Relaxed structures: Ir5In2Sn5

In Ir5In2Sn5, one In atom in 6 was replaced by Zn, Ge or Pb. All runs used one cell of 36 atoms, in which the atoms and the lattice relaxed.

Ir5In2Sn5 (I4mm), relaxed in r2SCAN+rVV10:
{"group": "I4mm", "cell": {"a": 8.565, "c": 6.443}, "sites": [["In", "4b", 0, 0.5, 0.4239], ["Ir", "2a", 0, 0, 0.0029], ["Ir", "8d", 0, 0.2373, 0.6841], ["Sn", "2a", 0, 0, 0.4009], ["Sn", "8c", 0.2167, 0.2167, 0.0127]]}

Ir5In2Sn5 (I4mm), relaxed in HSE06:
{"group": "I4mm", "cell": {"a": 8.558, "c": 6.457}, "sites": [["In", "4b", 0, 0.5, 0.0769], ["Ir", "2a", 0, 0, 0.9979], ["Ir", "8d", 0, 0.2365, 0.3164], ["Sn", "2a", 0, 0, 0.6004], ["Sn", "8c", 0.2164, 0.2164, 0.9859]]}

Ir5In2Sn5 (I4mm), relaxed in HISS:
{"group": "I4mm", "cell": {"a": 8.515, "c": 6.431}, "sites": [["In", "4b", 0, 0.5, 0.4245], ["Ir", "2a", 0, 0, 0.0025], ["Ir", "8d", 0, 0.2364, 0.6834], ["Sn", "2a", 0, 0, 0.3994], ["Sn", "8c", 0.2164, 0.2164, 0.0135]]}

Zn substituting for In in Ir5In2Sn5 (I4mm), 1 in 6, relaxed in r2SCAN:
36
Lattice="0 -8.5915 0 -8.5651 0 0 4.2825 4.2958 -9.6679" pbc="T T T"
Ir -4.283 -4.296 -9.659
Sn -2.374 -2.473 -9.6
Sn 2.374 -2.473 -9.6
Sn -2.374 2.473 -9.6
Sn 2.374 2.473 -9.6
Ir 0 -2.036 -8.482
Ir -2.034 0 -8.488
Ir 2.034 0 -8.488
Ir 0 2.036 -8.482
Sn -4.283 -4.296 -7.091
In 0 -4.296 -6.995
In -4.283 0 -6.927
Sn -1.857 -1.864 -6.367
Sn 1.857 -1.864 -6.367
Ir 0 0 -6.423
Sn -1.857 1.864 -6.367
Sn 1.857 1.864 -6.367
Ir -2.249 -4.296 -5.265
Ir 2.249 -4.296 -5.265
Ir -4.283 -2.253 -5.256
Ir -4.283 2.253 -5.256
Sn 0 0 -3.843
In 0 -4.296 -3.717
In -4.283 0 -3.662
Ir -4.283 -4.296 -3.211
Sn -6.138 -6.157 -3.135
Sn -2.427 -6.157 -3.135
Sn -6.138 -2.434 -3.135
Sn -2.427 -2.434 -3.135
Ir 0 -6.554 -2.03
Ir 0 -2.037 -2.03
Ir -6.508 0 -2.023
Ir -2.057 0 -2.023
Sn -4.283 -4.296 -0.643
In 0 -4.296 -0.471
Zn -4.283 0 -0.479

Zn substituting for In in Ir5In2Sn5 (I4mm), 1 in 6, relaxed in PBEsol:
36
Lattice="0 -8.5608 0 -8.5353 0 0 4.2676 4.2804 -9.6211" pbc="T T T"
Sn -2.366 -2.465 -9.543
Sn 2.366 -2.465 -9.543
Sn -2.366 2.465 -9.543
Sn 2.366 2.465 -9.543
Ir 0 -2.02 -8.438
Ir -2.021 0 -8.446
Ir 2.021 0 -8.446
Ir 0 2.02 -8.438
Sn -4.268 -4.28 -7.069
In 0 -4.28 -6.967
In -4.268 0 -6.898
Ir 0 0 -6.415
Sn -1.85 -1.857 -6.326
Sn 1.85 -1.857 -6.326
Sn -1.85 1.857 -6.326
Sn 1.85 1.857 -6.326
Ir -2.247 -4.28 -5.238
Ir 2.247 -4.28 -5.238
Ir -4.268 -2.252 -5.229
Ir -4.268 2.252 -5.229
Sn 0 0 -3.838
In 0 -4.28 -3.703
In -4.268 0 -3.649
Ir -4.268 -4.28 -3.219
Sn -6.116 -6.134 -3.11
Sn -2.419 -6.134 -3.11
Sn -6.116 -2.426 -3.11
Sn -2.419 -2.426 -3.11
Ir 0 -6.539 -2.018
Ir 0 -2.022 -2.018
Ir -6.49 0 -2.011
Ir -2.045 0 -2.011
Sn -4.268 -4.28 -0.653
In 0 -4.28 -0.475
Zn -4.268 0 -0.484
Ir 0 0 -0.014

Zn substituting for In in Ir5In2Sn5 (I4mm), 1 in 6, relaxed in r2SCAN+rVV10:
36
Lattice="0 -8.5621 0 -8.5359 0 0 4.2679 4.2811 -9.6283" pbc="T T T"
Ir -4.268 -4.281 -9.623
Sn -2.366 -2.463 -9.558
Sn 2.366 -2.463 -9.558
Sn -2.366 2.463 -9.558
Sn 2.366 2.463 -9.558
Ir -2.026 0 -8.453
Ir 2.026 0 -8.453
Ir 0 -2.029 -8.447
Ir 0 2.029 -8.447
Sn -4.268 -4.281 -7.065
In 0 -4.281 -6.965
In -4.268 0 -6.899
Ir 0 0 -6.401
Sn -1.851 -1.858 -6.339
Sn 1.851 -1.858 -6.339
Sn -1.851 1.858 -6.339
Sn 1.851 1.858 -6.339
Ir -2.241 -4.281 -5.242
Ir 2.241 -4.281 -5.242
Ir -4.268 -2.246 -5.234
Ir -4.268 2.246 -5.234
Sn 0 0 -3.831
In 0 -4.281 -3.701
In -4.268 0 -3.649
Ir -4.268 -4.281 -3.203
Sn -6.118 -6.137 -3.121
Sn -2.418 -6.137 -3.121
Sn -6.118 -2.426 -3.121
Sn -2.418 -2.426 -3.121
Ir 0 -6.533 -2.021
Ir 0 -2.029 -2.021
Ir -6.486 0 -2.014
Ir -2.05 0 -2.014
Sn -4.268 -4.281 -0.644
In 0 -4.281 -0.47
Zn -4.268 0 -0.477

Zn substituting for In in Ir5In2Sn5 (I4mm), 1 in 6, relaxed in HSE06:
36
Lattice="0 -8.5585 0 -8.5355 0 0 4.2677 4.2792 -9.6444" pbc="T T T"
Sn -2.369 -2.465 -9.564
Sn 2.369 -2.465 -9.564
Sn -2.369 2.465 -9.564
Sn 2.369 2.465 -9.564
Ir 0 -2.016 -8.46
Ir -2.021 0 -8.47
Ir 2.021 0 -8.47
Ir 0 2.016 -8.46
Sn -4.268 -4.279 -7.088
In 0 -4.279 -6.981
In -4.268 0 -6.913
Ir 0 0 -6.419
Sn -1.848 -1.855 -6.34
Sn 1.848 -1.855 -6.34
Sn -1.848 1.855 -6.34
Sn 1.848 1.855 -6.34
Ir -2.249 -4.279 -5.255
Ir 2.249 -4.279 -5.255
Ir -4.268 -2.252 -5.247
Ir -4.268 2.252 -5.247
Sn 0 0 -3.849
In 0 -4.279 -3.712
In -4.268 0 -3.656
Ir -4.268 -4.279 -3.214
Sn -6.114 -6.13 -3.115
Sn -2.421 -6.13 -3.115
Sn -6.114 -2.428 -3.115
Sn -2.421 -2.428 -3.115
Ir 0 -6.535 -2.03
Ir 0 -2.024 -2.03
Ir -6.501 0 -2.027
Ir -2.035 0 -2.027
Sn -4.268 -4.279 -0.653
In 0 -4.279 -0.472
Zn -4.268 0 -0.481
Ir 0 0 -0.006

Ge substituting for In in Ir5In2Sn5 (I4mm), 1 in 6, relaxed in r2SCAN:
36
Lattice="0 -8.5594 0 -8.5705 0 0 4.2852 4.2797 -9.6977" pbc="T T T"
Ir -4.285 -4.28 -9.658
Sn -2.44 -2.422 -9.616
Sn 2.44 -2.422 -9.616
Sn -2.44 2.422 -9.616
Sn 2.44 2.422 -9.616
Ir 0 -2.141 -8.607
Ir 0 2.141 -8.607
Ir -2 0 -8.509
Ir 2 0 -8.509
Sn -4.285 -4.28 -7.096
In -4.285 0 -6.974
In 0 -4.28 -6.942
Sn -1.852 -1.854 -6.391
Sn 1.852 -1.854 -6.391
Ir 0 0 -6.441
Sn -1.852 1.854 -6.391
Sn 1.852 1.854 -6.391
Ir -2.25 -4.28 -5.277
Ir 2.25 -4.28 -5.277
Ir -4.285 -2.242 -5.276
Ir -4.285 2.242 -5.276
Sn 0 0 -3.844
In 0 -4.28 -3.722
In -4.285 0 -3.737
Ir -4.285 -4.28 -3.218
Sn -6.141 -6.142 -3.149
Sn -2.429 -6.142 -3.149
Sn -6.141 -2.417 -3.149
Sn -2.429 -2.417 -3.149
Ir 0 -6.563 -2.043
Ir 0 -1.997 -2.043
Ir -6.415 0 -1.947
Ir -2.156 0 -1.947
Sn -4.285 -4.28 -0.647
In 0 -4.28 -0.505
Ge -4.285 0 -0.482

Ge substituting for In in Ir5In2Sn5 (I4mm), 1 in 6, relaxed in PBEsol:
36
Lattice="0 -8.5322 0 -8.539 0 0 4.2695 4.2661 -9.6506" pbc="T T T"
Ir -4.27 -4.266 -9.636
Sn -2.433 -2.412 -9.559
Sn 2.433 -2.412 -9.559
Sn -2.433 2.412 -9.559
Sn 2.433 2.412 -9.559
Ir 0 -2.121 -8.559
Ir 0 2.121 -8.559
Ir -1.987 0 -8.465
Ir 1.987 0 -8.465
Sn -4.27 -4.266 -7.075
In 0 -4.266 -6.913
In -4.27 0 -6.944
Sn -1.844 -1.848 -6.35
Sn 1.844 -1.848 -6.35
Ir 0 0 -6.436
Sn -1.844 1.848 -6.35
Sn 1.844 1.848 -6.35
Ir -2.249 -4.266 -5.25
Ir 2.249 -4.266 -5.25
Ir -4.27 -2.241 -5.249
Ir -4.27 2.241 -5.249
Sn 0 0 -3.841
In 0 -4.266 -3.71
In -4.27 0 -3.723
Ir -4.27 -4.266 -3.226
Sn -6.118 -6.122 -3.125
Sn -2.421 -6.122 -3.125
Sn -6.118 -2.41 -3.125
Sn -2.421 -2.41 -3.125
Ir 0 -6.55 -2.033
Ir 0 -1.982 -2.033
Ir -6.399 0 -1.936
Ir -2.14 0 -1.936
Sn -4.27 -4.266 -0.657
In 0 -4.266 -0.509
Ge -4.27 0 -0.478

Ge substituting for In in Ir5In2Sn5 (I4mm), 1 in 6, relaxed in r2SCAN+rVV10:
36
Lattice="0 -8.5319 0 -8.5411 0 0 4.2706 4.2659 -9.6577" pbc="T T T"
Ir -4.271 -4.266 -9.623
Sn -2.432 -2.413 -9.574
Sn 2.432 -2.413 -9.574
Sn -2.432 2.413 -9.574
Sn 2.432 2.413 -9.574
Ir 0 -2.13 -8.567
Ir 0 2.13 -8.567
Ir -1.994 0 -8.474
Ir 1.994 0 -8.474
Sn -4.271 -4.266 -7.07
In 0 -4.266 -6.911
In -4.271 0 -6.945
Sn -1.845 -1.849 -6.363
Sn 1.845 -1.849 -6.363
Ir 0 0 -6.421
Sn -1.845 1.849 -6.363
Sn 1.845 1.849 -6.363
Ir -2.243 -4.266 -5.253
Ir 2.243 -4.266 -5.253
Ir -4.271 -2.236 -5.255
Ir -4.271 2.236 -5.255
Sn 0 0 -3.833
In 0 -4.266 -3.705
In -4.271 0 -3.723
Ir -4.271 -4.266 -3.209
Sn -6.12 -6.123 -3.135
Sn -2.421 -6.123 -3.135
Sn -6.12 -2.409 -3.135
Sn -2.421 -2.409 -3.135
Ir 0 -6.542 -2.034
Ir 0 -1.99 -2.034
Ir -6.395 0 -1.941
Ir -2.146 0 -1.941
Sn -4.271 -4.266 -0.648
In 0 -4.266 -0.502
Ge -4.271 0 -0.479

Ge substituting for In in Ir5In2Sn5 (I4mm), 1 in 6, relaxed in HSE06:
36
Lattice="0 -8.5202 0 -8.5369 0 0 4.2684 4.2601 -9.6788" pbc="T T T"
Ir -4.268 -4.26 -9.647
Sn -2.432 -2.414 -9.589
Sn 2.432 -2.414 -9.589
Sn -2.432 2.414 -9.589
Sn 2.432 2.414 -9.589
Ir 0 -2.123 -8.59
Ir 0 2.123 -8.59
Ir -1.984 0 -8.495
Ir 1.984 0 -8.495
Sn -4.268 -4.26 -7.094
In -4.268 0 -6.965
In 0 -4.26 -6.934
Sn -1.844 -1.84 -6.367
Sn 1.844 -1.84 -6.367
Ir 0 0 -6.44
Sn -1.844 1.84 -6.367
Sn 1.844 1.84 -6.367
Ir -2.249 -4.26 -5.272
Ir 2.249 -4.26 -5.272
Ir -4.268 -2.239 -5.266
Ir -4.268 2.239 -5.266
Sn 0 0 -3.849
In 0 -4.26 -3.722
In -4.268 0 -3.727
Ir -4.268 -4.26 -3.222
Sn -6.117 -6.11 -3.133
Sn -2.419 -6.11 -3.133
Sn -6.117 -2.41 -3.133
Sn -2.419 -2.41 -3.133
Ir 0 -6.542 -2.041
Ir 0 -1.978 -2.041
Ir -6.397 0 -1.947
Ir -2.14 0 -1.947
Sn -4.268 -4.26 -0.659
In 0 -4.26 -0.509
Ge -4.268 0 -0.486

Pb substituting for In in Ir5In2Sn5 (I4mm), 1 in 6, relaxed in r2SCAN:
36
Lattice="0 -8.5996 0 -8.6043 0 0 4.3022 4.2998 -9.738" pbc="T T T"
Ir -4.302 -4.3 -9.703
Sn -2.476 -2.408 -9.645
Sn 2.476 -2.408 -9.645
Sn -2.476 2.408 -9.645
Sn 2.476 2.408 -9.645
Ir 0 -2.048 -8.547
Ir -2.037 0 -8.531
Ir 2.037 0 -8.531
Ir 0 2.048 -8.547
Sn -4.302 -4.3 -7.124
In 0 -4.3 -6.954
In -4.302 0 -7.001
Ir 0 0 -6.461
Sn -1.861 -1.861 -6.406
Sn 1.861 -1.861 -6.406
Sn -1.861 1.861 -6.406
Sn 1.861 1.861 -6.406
Ir -2.261 -4.3 -5.289
Ir 2.261 -4.3 -5.289
Ir -4.302 -2.265 -5.304
Ir -4.302 2.265 -5.304
Sn 0 0 -3.884
In -4.302 0 -3.811
In 0 -4.3 -3.737
Sn -6.168 -6.161 -3.168
Sn -2.437 -6.161 -3.168
Ir -4.302 -4.3 -3.211
Sn -6.168 -2.438 -3.168
Sn -2.437 -2.438 -3.168
Ir -6.569 0 -2.076
Ir -2.035 0 -2.076
Ir 0 -6.556 -2.047
Ir 0 -2.043 -2.047
Sn -4.302 -4.3 -0.633
In 0 -4.3 -0.506
Pb -4.302 0 -0.525

Pb substituting for In in Ir5In2Sn5 (I4mm), 1 in 6, relaxed in PBEsol:
36
Lattice="0 -8.5721 0 -8.5727 0 0 4.2864 4.2861 -9.688" pbc="T T T"
Ir -4.286 -4.286 -9.682
Sn -2.465 -2.401 -9.587
Sn 2.465 -2.401 -9.587
Sn -2.465 2.401 -9.587
Sn 2.465 2.401 -9.587
Ir 0 -2.029 -8.499
Ir -2.025 0 -8.483
Ir 2.025 0 -8.483
Ir 0 2.029 -8.499
Sn -4.286 -4.286 -7.103
In -4.286 0 -6.967
In 0 -4.286 -6.925
Ir 0 0 -6.451
Sn -1.854 -1.856 -6.362
Sn 1.854 -1.856 -6.362
Sn -1.854 1.856 -6.362
Sn 1.854 1.856 -6.362
Ir -2.26 -4.286 -5.259
Ir 2.26 -4.286 -5.259
Ir -4.286 -2.265 -5.276
Ir -4.286 2.265 -5.276
Sn 0 0 -3.879
In -4.286 0 -3.794
In 0 -4.286 -3.722
Ir -4.286 -4.286 -3.221
Sn -6.145 -6.142 -3.141
Sn -2.428 -6.142 -3.141
Sn -6.145 -2.43 -3.141
Sn -2.428 -2.43 -3.141
Ir -6.557 0 -2.067
Ir -2.015 0 -2.067
Ir 0 -6.54 -2.034
Ir 0 -2.033 -2.034
Sn -4.286 -4.286 -0.644
In 0 -4.286 -0.503
Pb -4.286 0 -0.527

Pb substituting for In in Ir5In2Sn5 (I4mm), 1 in 6, relaxed in r2SCAN+rVV10:
36
Lattice="0 -8.571 0 -8.5751 0 0 4.2875 4.2855 -9.6949" pbc="T T T"
Ir -4.288 -4.286 -9.667
Sn -2.467 -2.4 -9.601
Sn 2.467 -2.4 -9.601
Sn -2.467 2.4 -9.601
Sn 2.467 2.4 -9.601
Ir 0 -2.041 -8.509
Ir -2.03 0 -8.493
Ir 2.03 0 -8.493
Ir 0 2.041 -8.509
Sn -4.288 -4.286 -7.097
In -4.288 0 -6.969
In 0 -4.286 -6.922
Sn -1.856 -1.856 -6.376
Sn 1.856 -1.856 -6.376
Ir 0 0 -6.439
Sn -1.856 1.856 -6.376
Sn 1.856 1.856 -6.376
Ir -2.254 -4.286 -5.265
Ir 2.254 -4.286 -5.265
Ir -4.288 -2.258 -5.28
Ir -4.288 2.258 -5.28
Sn 0 0 -3.871
In -4.288 0 -3.792
In 0 -4.286 -3.721
Sn -6.147 -6.141 -3.152
Sn -2.428 -6.141 -3.152
Ir -4.288 -4.286 -3.201
Sn -6.147 -2.43 -3.152
Sn -2.428 -2.43 -3.152
Ir -6.546 0 -2.065
Ir -2.029 0 -2.065
Ir 0 -6.536 -2.038
Ir 0 -2.035 -2.038
Sn -4.288 -4.286 -0.634
In 0 -4.286 -0.504
Pb -4.288 0 -0.521

Pb substituting for In in Ir5In2Sn5 (I4mm), 1 in 6, relaxed in HSE06:
36
Lattice="0 -8.5611 0 -8.5669 0 0 4.2834 4.2805 -9.7159" pbc="T T T"
Ir -4.283 -4.281 -9.692
Sn -2.467 -2.4 -9.614
Sn 2.467 -2.4 -9.614
Sn -2.467 2.4 -9.614
Sn 2.467 2.4 -9.614
Ir 0 -2.037 -8.534
Ir -2.019 0 -8.516
Ir 2.019 0 -8.516
Ir 0 2.037 -8.534
Sn -4.283 -4.281 -7.121
In -4.283 0 -6.991
In 0 -4.281 -6.943
Ir 0 0 -6.456
Sn -1.852 -1.849 -6.38
Sn 1.852 -1.849 -6.38
Sn -1.852 1.849 -6.38
Sn 1.852 1.849 -6.38
Ir -2.258 -4.281 -5.281
Ir 2.258 -4.281 -5.281
Ir -4.283 -2.262 -5.293
Ir -4.283 2.262 -5.293
Sn 0 0 -3.883
In -4.283 0 -3.802
In 0 -4.281 -3.735
Sn -6.139 -6.132 -3.151
Sn -2.427 -6.132 -3.151
Ir -4.283 -4.281 -3.215
Sn -6.139 -2.429 -3.151
Sn -2.427 -2.429 -3.151
Ir -6.54 0 -2.067
Ir -2.027 0 -2.067
Ir 0 -6.536 -2.044
Ir 0 -2.025 -2.044
Sn -4.283 -4.281 -0.645
In 0 -4.281 -0.512
Pb -4.283 0 -0.525

Pb substituting for In in Ir5In2Sn5 (I4mm), 1 in 6, relaxed in HISS:
36
Lattice="0 -8.5163 0 -8.5238 0 0 4.2619 4.2581 -9.6765" pbc="T T T"
Ir -4.262 -4.258 -9.649
Sn -2.456 -2.387 -9.579
Sn 2.456 -2.387 -9.579
Sn -2.456 2.387 -9.579
Sn 2.456 2.387 -9.579
Ir 0 -2.03 -8.502
Ir -2.009 0 -8.485
Ir 2.009 0 -8.485
Ir 0 2.03 -8.502
Sn -4.262 -4.258 -7.092
In -4.262 0 -6.951
In 0 -4.258 -6.902
Sn -1.844 -1.838 -6.359
Sn 1.844 -1.838 -6.359
Ir 0 0 -6.429
Sn -1.844 1.838 -6.359
Sn 1.844 1.838 -6.359
Ir -2.246 -4.258 -5.263
Ir 2.246 -4.258 -5.263
Ir -4.262 -2.25 -5.272
Ir -4.262 2.25 -5.272
Sn 0 0 -3.867
In -4.262 0 -3.772
In 0 -4.258 -3.711
Ir -4.262 -4.258 -3.199
Sn -6.109 -6.1 -3.143
Sn -2.414 -6.1 -3.143
Sn -6.109 -2.416 -3.143
Sn -2.414 -2.416 -3.143
Ir -6.502 0 -2.057
Ir -2.022 0 -2.057
Ir 0 -6.503 -2.038
Ir 0 -2.013 -2.038
Sn -4.262 -4.258 -0.644
In 0 -4.258 -0.502
Pb -4.262 0 -0.51
